Relaxed structures from a DFT study of a neutral Ge atom on Si's site in H-covered Si(110)

They can include metastable forms and reference structures, such as a clean host or a free molecule. Learned potentials proposed many of the starting structures, and made any amorphous part.

A slab (GeH24Si107), relaxed in r2SCAN+rVV10 with the first 24 atoms held:
132
Lattice="11.5311 0 0 0 10.8716 0 0 0 30" pbc="T T F"
H 0 0.499 6
H 3.844 0.499 6
H 7.687 0.499 6
H 1.922 3.578 6
H 5.766 3.578 6
H 9.609 3.578 6
H 0 5.934 6
H 3.844 5.934 6
H 7.687 5.934 6
H 1.922 9.014 6
H 5.766 9.014 6
H 9.609 9.014 6
Si 0 1.359 7.217
Si 3.844 1.359 7.217
Si 7.687 1.359 7.217
Si 1.922 2.718 7.217
Si 5.766 2.718 7.217
Si 9.609 2.718 7.217
Si 0 6.795 7.217
Si 3.844 6.795 7.217
Si 7.687 6.795 7.217
Si 1.922 8.154 7.217
Si 5.766 8.154 7.217
Si 9.609 8.154 7.217
Si 0 -0.001 9.13
Si 3.844 -0.001 9.13
Si 7.687 -0.001 9.13
Si 1.922 4.077 9.13
Si 5.766 4.077 9.13
Si 9.609 4.077 9.13
Si 0 5.435 9.13
Si 3.844 5.435 9.13
Si 7.687 5.435 9.13
Si 1.922 9.513 9.13
Si 5.766 9.513 9.13
Si 9.609 9.513 9.13
Si 0 1.359 11.049
Si 3.844 1.359 11.05
Si 7.688 1.359 11.05
Si 1.922 2.717 11.05
Si 5.766 2.717 11.049
Si 9.609 2.718 11.05
Si 0 6.795 11.049
Si 3.844 6.795 11.049
Si 7.687 6.795 11.049
Si 1.922 8.153 11.049
Si 5.766 8.153 11.049
Si 9.609 8.153 11.049
Si 0 0 12.971
Si 3.844 0 12.971
Si 7.687 0 12.972
Si 1.922 4.077 12.971
Si 5.766 4.076 12.971
Si 9.609 4.076 12.971
Si 0 5.436 12.971
Si 3.844 5.436 12.971
Si 7.687 5.436 12.971
Si 1.922 9.512 12.97
Si 5.766 9.512 12.971
Si 9.609 9.512 12.971
Si 0 1.359 14.892
Si 3.844 1.358 14.894
Si 7.687 1.358 14.894
Si 1.922 2.718 14.893
Si 5.765 2.718 14.893
Si 9.609 2.718 14.893
Si 0 6.794 14.893
Si 3.844 6.794 14.893
Si 7.687 6.794 14.893
Si 1.922 8.154 14.893
Si 5.766 8.154 14.893
Si 9.609 8.154 14.893
Si 0 0.001 16.814
Si 3.844 0.001 16.817
Si 7.687 0.001 16.817
Si 1.922 4.076 16.815
Si 5.765 4.075 16.815
Si 9.609 4.076 16.815
Si 0 5.434 16.813
Si 3.844 5.436 16.814
Si 7.687 5.435 16.815
Si 1.921 9.513 16.814
Si 5.765 9.513 16.816
Si 9.61 9.513 16.814
Si 0 1.359 18.736
Si 3.844 1.359 18.74
Si 7.687 1.359 18.74
Si 1.922 2.718 18.737
Si 5.765 2.72 18.739
Si 9.609 2.718 18.737
Si 0 6.791 18.735
Si 3.842 6.797 18.735
Si 7.688 6.796 18.735
Si 1.919 8.153 18.733
Si 5.765 8.155 18.738
Si 9.611 8.152 18.733
Si 5.765 4.089 20.65
Si 1.923 4.076 20.657
Si 9.608 4.076 20.658
Si 0 5.434 20.657
Si 3.842 5.44 20.655
Si 7.689 5.44 20.656
Si 1.92 9.508 20.654
Si 5.766 9.512 20.66
Si 9.611 9.508 20.654
Si 0 10.87 20.655
Si 3.841 10.867 20.658
Si 7.691 10.868 20.658
Si 3.816 1.346 22.578
Si 7.715 1.346 22.578
Si 0 1.365 22.567
Si 1.916 2.709 22.569
Ge 5.765 2.704 22.594
Si 9.615 2.709 22.57
Si 0 6.8 22.568
Si 3.843 6.804 22.569
Si 7.688 6.803 22.569
Si 1.92 8.144 22.567
Si 5.766 8.145 22.57
Si 9.611 8.144 22.567
H -0.001 0.492 23.781
H 3.808 0.47 23.788
H 7.724 0.47 23.789
H 1.918 3.58 23.784
H 5.765 3.604 23.84
H 9.613 3.58 23.785
H 0 5.927 23.781
H 3.842 5.928 23.781
H 7.689 5.928 23.781
H 1.918 9.02 23.779
H 5.766 9.018 23.783
H 9.613 9.019 23.78

A slab (GeH24Si107), relaxed in r2SCAN+rVV10 with the first 24 atoms held:
132
Lattice="11.5311 0 0 0 10.8716 0 0 0 30" pbc="T T F"
H 0 0.499 6
H 3.844 0.499 6
H 7.687 0.499 6
H 1.922 3.578 6
H 5.766 3.578 6
H 9.609 3.578 6
H 0 5.934 6
H 3.844 5.934 6
H 7.687 5.934 6
H 1.922 9.014 6
H 5.766 9.014 6
H 9.609 9.014 6
Si 0 1.359 7.217
Si 3.844 1.359 7.217
Si 7.687 1.359 7.217
Si 1.922 2.718 7.217
Si 5.766 2.718 7.217
Si 9.609 2.718 7.217
Si 0 6.795 7.217
Si 3.844 6.795 7.217
Si 7.687 6.795 7.217
Si 1.922 8.154 7.217
Si 5.766 8.154 7.217
Si 9.609 8.154 7.217
Si 0 0 9.13
Si 3.844 -0.001 9.13
Si 7.688 -0.001 9.13
Si 1.922 4.077 9.13
Si 5.766 4.078 9.13
Si 9.609 4.078 9.13
Si 0 5.435 9.13
Si 3.844 5.435 9.13
Si 7.688 5.436 9.131
Si 1.922 9.513 9.13
Si 5.766 9.513 9.13
Si 9.609 9.514 9.13
Si 0 1.359 11.049
Si 3.844 1.359 11.049
Si 7.688 1.359 11.049
Si 1.922 2.718 11.049
Si 5.766 2.718 11.048
Si 9.61 2.718 11.049
Si 0 6.795 11.049
Si 3.844 6.796 11.049
Si 7.687 6.796 11.05
Si 1.922 8.154 11.049
Si 5.765 8.154 11.05
Si 9.61 8.154 11.049
Si 0 0.001 12.971
Si 3.843 0.001 12.971
Si 7.688 0.001 12.971
Si 1.923 4.077 12.97
Si 5.766 4.077 12.969
Si 9.609 4.077 12.971
Si 0 5.436 12.97
Si 3.844 5.437 12.971
Si 7.687 5.437 12.971
Si 1.922 9.513 12.97
Si 5.766 9.513 12.971
Si 9.609 9.513 12.971
Si 0 1.361 14.892
Si 3.844 1.359 14.893
Si 7.687 1.359 14.893
Si 1.922 2.72 14.893
Si 5.765 2.719 14.89
Si 9.609 2.719 14.893
Si 0 6.794 14.892
Si 3.844 6.795 14.894
Si 7.687 6.795 14.894
Si 1.921 8.153 14.892
Si 5.766 8.154 14.893
Si 9.61 8.153 14.892
Si 0 0.004 16.814
Si 1.922 4.078 16.815
Si 5.765 4.077 16.813
Si 9.609 4.078 16.815
Si 0 5.437 16.815
Si 3.844 5.437 16.817
Si 7.687 5.436 16.817
Si 1.919 9.513 16.812
Si 5.766 9.512 16.815
Si 9.612 9.513 16.812
Si 3.842 10.87 16.813
Si 7.69 10.869 16.813
Si 0 1.363 18.736
Si 3.841 1.355 18.734
Si 7.69 1.355 18.734
Si 1.923 2.721 18.737
Si 5.765 2.702 18.719
Si 9.608 2.721 18.737
Si 0 6.795 18.737
Si 3.841 6.798 18.737
Si 7.69 6.798 18.737
Si 1.92 8.157 18.735
Si 5.766 8.155 18.738
Si 9.612 8.157 18.735
Si 0 0.004 20.656
Si 3.843 0 20.657
Si 7.688 0.001 20.657
Si 1.918 4.078 20.66
Ge 5.766 4.068 20.68
Si 9.613 4.079 20.66
Si 0 5.437 20.659
Si 3.82 5.455 20.665
Si 7.711 5.455 20.664
Si 1.92 9.514 20.656
Si 5.766 9.514 20.658
Si 9.611 9.515 20.656
Si 0 1.368 22.569
Si 3.833 1.351 22.581
Si 7.698 1.352 22.58
Si 1.923 2.71 22.57
Si 5.766 2.672 22.618
Si 9.609 2.711 22.57
Si 0 6.806 22.57
Si 3.837 6.815 22.577
Si 7.694 6.816 22.576
Si 5.766 8.149 22.57
Si 1.917 8.156 22.573
Si 9.615 8.156 22.573
H 0 0.494 23.782
H 3.803 0.463 23.783
H 7.729 0.463 23.783
H 5.765 3.546 23.83
H 1.922 3.581 23.785
H 9.61 3.583 23.785
H 0 5.933 23.784
H 3.838 5.936 23.787
H 7.693 5.937 23.786
H 1.905 9.035 23.783
H 5.765 9.026 23.781
H 9.627 9.036 23.782

A slab (GeH24Si107), relaxed in r2SCAN+rVV10 with the first 24 atoms held:
132
Lattice="11.5311 0 0 0 10.8716 0 0 0 30" pbc="T T F"
H 0 0.499 6
H 3.844 0.499 6
H 7.687 0.499 6
H 1.922 3.578 6
H 5.766 3.578 6
H 9.609 3.578 6
H 0 5.934 6
H 3.844 5.934 6
H 7.687 5.934 6
H 1.922 9.014 6
H 5.766 9.014 6
H 9.609 9.014 6
Si 0 1.359 7.217
Si 3.844 1.359 7.217
Si 7.687 1.359 7.217
Si 1.922 2.718 7.217
Si 5.766 2.718 7.217
Si 9.609 2.718 7.217
Si 0 6.795 7.217
Si 3.844 6.795 7.217
Si 7.687 6.795 7.217
Si 1.922 8.154 7.217
Si 5.766 8.154 7.217
Si 9.609 8.154 7.217
Si 0 -0.001 9.13
Si 1.922 4.078 9.13
Si 5.766 4.078 9.129
Si 9.609 4.078 9.13
Si 0 5.435 9.13
Si 3.844 5.435 9.13
Si 7.688 5.435 9.13
Si 1.922 9.513 9.13
Si 5.766 9.513 9.131
Si 9.609 9.513 9.13
Si 3.844 10.871 9.13
Si 7.687 10.87 9.13
Si 0 1.36 11.049
Si 3.844 1.358 11.05
Si 7.687 1.359 11.05
Si 1.923 2.717 11.049
Si 5.766 2.717 11.047
Si 9.609 2.718 11.049
Si 0 6.794 11.05
Si 3.844 6.795 11.05
Si 7.688 6.795 11.05
Si 1.922 8.153 11.05
Si 9.609 8.154 11.05
Si 5.766 8.153 11.05
Si 0 0.002 12.97
Si 3.844 0 12.972
Si 7.688 0 12.972
Si 1.922 4.075 12.971
Si 5.766 4.076 12.967
Si 9.609 4.075 12.971
Si 0 5.433 12.97
Si 3.844 5.436 12.971
Si 7.688 5.436 12.972
Si 1.921 9.513 12.97
Si 5.766 9.513 12.972
Si 9.61 9.514 12.971
Si 0 1.358 14.894
Si 3.843 1.358 14.895
Si 7.688 1.358 14.895
Si 1.922 2.717 14.894
Si 5.765 2.718 14.889
Si 9.609 2.717 14.894
Si 0 6.79 14.892
Si 3.841 6.798 14.891
Si 7.69 6.798 14.892
Si 1.918 8.153 14.89
Si 5.766 8.154 14.894
Si 9.613 8.153 14.891
Si 0 -0.001 16.817
Si 1.923 4.075 16.816
Si 5.765 4.095 16.793
Si 9.608 4.075 16.816
Si 0 5.434 16.816
Si 3.84 5.441 16.813
Si 7.691 5.441 16.813
Si 1.919 9.507 16.815
Si 5.765 9.511 16.818
Si 9.612 9.507 16.815
Si 3.84 10.865 16.814
Si 7.691 10.865 16.814
Si 3.818 1.338 18.74
Si 7.713 1.338 18.74
Si 0 1.358 18.739
Si 1.918 2.717 18.74
Ge 5.765 2.719 18.745
Si 9.613 2.717 18.74
Si 0 6.791 18.739
Si 3.844 6.793 18.741
Si 7.687 6.793 18.741
Si 1.921 8.151 18.74
Si 5.766 8.153 18.74
Si 9.61 8.151 18.74
Si 0 -0.001 20.66
Si 1.923 4.075 20.662
Si 5.765 4.097 20.697
Si 9.608 4.075 20.662
Si 0 5.433 20.661
Si 3.84 5.443 20.669
Si 7.691 5.443 20.669
Si 1.918 9.506 20.664
Si 5.766 9.512 20.66
Si 9.613 9.506 20.664
Si 3.839 10.864 20.664
Si 7.693 10.864 20.665
Si 0 1.366 22.571
Si 3.843 1.365 22.572
Si 7.688 1.365 22.573
Si 1.922 2.708 22.572
Si 5.766 2.707 22.589
Si 9.609 2.708 22.573
Si 0 6.795 22.576
Si 3.84 6.81 22.579
Si 7.691 6.81 22.579
Si 1.915 8.145 22.579
Si 5.766 8.149 22.574
Si 9.616 8.145 22.579
H -0.001 0.492 23.785
H 3.84 0.489 23.785
H 7.691 0.489 23.785
H 1.922 3.581 23.786
H 5.765 3.558 23.819
H 9.609 3.581 23.786
H 0 5.918 23.786
H 3.844 5.933 23.79
H 7.687 5.933 23.79
H 1.907 9.024 23.789
H 5.766 9.027 23.784
H 9.624 9.023 23.789

A slab (GeH24Si107), relaxed in r2SCAN+rVV10 with the first 24 atoms held:
132
Lattice="11.5311 0 0 0 10.8716 0 0 0 30" pbc="T T F"
H 0 0.499 6
H 3.844 0.499 6
H 7.687 0.499 6
H 1.922 3.578 6
H 5.766 3.578 6
H 9.609 3.578 6
H 0 5.934 6
H 3.844 5.934 6
H 7.687 5.934 6
H 1.922 9.014 6
H 5.766 9.014 6
H 9.609 9.014 6
Si 0 1.359 7.217
Si 3.844 1.359 7.217
Si 7.687 1.359 7.217
Si 1.922 2.718 7.217
Si 5.766 2.718 7.217
Si 9.609 2.718 7.217
Si 0 6.795 7.217
Si 3.844 6.795 7.217
Si 7.687 6.795 7.217
Si 1.922 8.154 7.217
Si 5.766 8.154 7.217
Si 9.609 8.154 7.217
Si 0 0 9.131
Si 3.844 -0.001 9.13
Si 7.688 -0.001 9.131
Si 1.922 4.077 9.13
Si 5.766 4.078 9.128
Si 9.609 4.078 9.13
Si 0 5.434 9.13
Si 3.844 5.435 9.13
Si 7.688 5.436 9.131
Si 1.922 9.513 9.13
Si 5.766 9.513 9.131
Si 9.609 9.513 9.131
Si 0 1.361 11.049
Si 3.844 1.359 11.05
Si 7.688 1.359 11.05
Si 1.922 2.718 11.05
Si 5.766 2.718 11.045
Si 9.609 2.719 11.05
Si 0 6.793 11.049
Si 1.921 8.152 11.049
Si 9.61 8.152 11.049
Si 3.844 6.794 11.051
Si 7.688 6.794 11.051
Si 5.766 8.153 11.05
Si 0 0.004 12.97
Si 1.922 4.077 12.972
Si 5.766 4.076 12.966
Si 9.61 4.077 12.972
Si 0 5.437 12.973
Si 3.843 5.436 12.973
Si 7.688 5.436 12.973
Si 1.918 9.513 12.969
Si 5.766 9.511 12.972
Si 9.613 9.513 12.969
Si 3.841 10.868 12.969
Si 7.69 10.868 12.969
Si 0 1.36 14.896
Si 3.84 1.353 14.891
Si 7.691 1.353 14.891
Si 1.922 2.719 14.895
Si 5.765 2.699 14.869
Si 9.609 2.719 14.895
Si 0 6.795 14.895
Si 3.839 6.801 14.892
Si 7.692 6.801 14.892
Si 1.919 8.159 14.893
Si 5.766 8.155 14.896
Si 9.612 8.159 14.893
Si 0 0.003 16.819
Si 3.844 0.001 16.819
Si 7.687 0.001 16.819
Si 1.918 4.077 16.818
Ge 5.765 4.077 16.82
Si 9.613 4.077 16.818
Si 0 5.437 16.818
Si 3.818 5.457 16.819
Si 7.713 5.457 16.819
Si 1.921 9.514 16.819
Si 5.765 9.513 16.818
Si 9.61 9.514 16.819
Si 0 1.36 18.742
Si 3.84 1.353 18.747
Si 7.691 1.353 18.747
Si 1.923 2.719 18.741
Si 9.608 2.719 18.741
Si 0 6.796 18.741
Si 3.839 6.801 18.745
Si 7.691 6.801 18.745
Si 1.919 8.16 18.745
Si 5.765 8.155 18.741
Si 9.612 8.159 18.745
Si 5.765 2.699 18.771
Si 0 0.005 20.666
Si 1.922 4.077 20.662
Si 5.765 4.076 20.675
Si 9.609 4.077 20.662
Si 0 5.436 20.661
Si 3.843 5.436 20.662
Si 7.688 5.436 20.662
Si 1.918 9.513 20.668
Si 5.766 9.512 20.663
Si 9.613 9.513 20.669
Si 3.841 10.868 20.667
Si 7.69 10.868 20.667
Si 0 1.373 22.577
Si 3.843 1.367 22.576
Si 7.688 1.367 22.577
Si 1.923 2.712 22.574
Si 5.766 2.709 22.586
Si 9.608 2.713 22.575
Si 0 6.798 22.576
Si 3.843 6.802 22.574
Si 7.688 6.802 22.574
Si 1.92 8.143 22.576
Si 5.766 8.144 22.573
Si 9.611 8.142 22.577
H -0.001 0.498 23.789
H 3.839 0.494 23.79
H 7.693 0.493 23.79
H 1.925 3.588 23.787
H 5.765 3.573 23.806
H 9.606 3.588 23.787
H 0 5.922 23.787
H 3.845 5.928 23.786
H 7.687 5.927 23.786
H 1.919 9.015 23.791
H 5.766 9.018 23.787
H 9.611 9.014 23.791

A slab (GeH24Si107), relaxed in r2SCAN+rVV10 with the first 24 atoms held:
132
Lattice="11.5311 0 0 0 10.8716 0 0 0 30" pbc="T T F"
H 0 0.499 6
H 3.844 0.499 6
H 7.687 0.499 6
H 1.922 3.578 6
H 5.766 3.578 6
H 9.609 3.578 6
H 0 5.934 6
H 3.844 5.934 6
H 7.687 5.934 6
H 1.922 9.014 6
H 5.766 9.014 6
H 9.609 9.014 6
Si 0 1.359 7.217
Si 3.844 1.359 7.217
Si 7.687 1.359 7.217
Si 1.922 2.718 7.217
Si 5.766 2.718 7.217
Si 9.609 2.718 7.217
Si 0 6.795 7.217
Si 3.844 6.795 7.217
Si 7.687 6.795 7.217
Si 1.922 8.154 7.217
Si 5.766 8.154 7.217
Si 9.609 8.154 7.217
Si 0 0.003 9.131
Si 1.921 4.078 9.131
Si 5.766 4.078 9.127
Si 9.61 4.078 9.131
Si 0 5.436 9.132
Si 3.843 5.436 9.132
Si 7.688 5.436 9.132
Si 1.919 9.514 9.129
Si 5.766 9.513 9.131
Si 9.612 9.514 9.129
Si 3.841 10.868 9.129
Si 7.69 10.868 9.129
Si 3.84 1.354 11.048
Si 7.691 1.354 11.048
Si 5.766 2.699 11.027
Si 3.839 6.801 11.048
Si 7.692 6.801 11.048
Si 1.919 8.158 11.05
Si 9.612 8.159 11.05
Si 0 1.361 11.052
Si 1.923 2.719 11.051
Si 9.609 2.719 11.051
Si 0 6.795 11.052
Si 5.766 8.154 11.052
Si 0 0.003 12.975
Si 3.844 0.001 12.975
Si 7.687 0.001 12.975
Si 1.918 4.077 12.975
Ge 5.766 4.077 12.977
Si 9.614 4.077 12.975
Si 0 5.437 12.975
Si 3.818 5.457 12.975
Si 7.714 5.457 12.975
Si 1.921 9.514 12.975
Si 5.766 9.513 12.974
Si 9.61 9.514 12.975
Si 0 1.36 14.898
Si 3.84 1.353 14.903
Si 7.691 1.353 14.903
Si 1.922 2.719 14.898
Si 5.765 2.699 14.927
Si 9.608 2.719 14.898
Si 0 6.795 14.898
Si 3.839 6.801 14.901
Si 7.692 6.801 14.902
Si 1.919 8.159 14.901
Si 5.766 8.155 14.897
Si 9.612 8.159 14.901
Si 0 0.004 16.823
Si 1.922 4.077 16.821
Si 5.765 4.076 16.83
Si 9.609 4.077 16.821
Si 0 5.437 16.821
Si 3.843 5.436 16.82
Si 7.688 5.436 16.82
Si 1.918 9.513 16.825
Si 5.765 9.511 16.821
Si 9.613 9.513 16.825
Si 3.841 10.868 16.824
Si 7.69 10.868 16.825
Si 0 1.361 18.745
Si 3.844 1.359 18.744
Si 7.687 1.359 18.744
Si 1.922 2.719 18.744
Si 9.609 2.719 18.744
Si 0 6.792 18.745
Si 3.843 6.794 18.743
Si 7.687 6.794 18.743
Si 1.921 8.152 18.745
Si 5.765 8.153 18.743
Si 9.61 8.152 18.745
Si 5.765 2.719 18.751
Si 0 0 20.664
Si 3.844 0 20.664
Si 7.688 0 20.665
Si 1.922 4.077 20.665
Si 5.765 4.077 20.671
Si 9.608 4.077 20.665
Si 0 5.434 20.665
Si 3.844 5.436 20.665
Si 7.687 5.436 20.665
Si 1.922 9.512 20.664
Si 5.766 9.512 20.663
Si 9.61 9.512 20.665
Si 0 1.367 22.575
Si 3.844 1.366 22.576
Si 7.687 1.366 22.577
Si 1.922 2.709 22.575
Si 5.766 2.709 22.581
Si 9.609 2.709 22.576
Si 0 6.803 22.575
Si 3.844 6.804 22.576
Si 7.687 6.804 22.576
Si 1.921 8.146 22.576
Si 5.766 8.146 22.575
Si 9.61 8.146 22.576
H -0.001 0.494 23.789
H 3.843 0.492 23.789
H 7.689 0.491 23.79
H 1.922 3.582 23.789
H 5.765 3.578 23.797
H 9.609 3.583 23.789
H 0 5.93 23.789
H 3.844 5.931 23.789
H 7.687 5.93 23.789
H 1.92 9.019 23.789
H 5.766 9.021 23.788
H 9.61 9.019 23.79
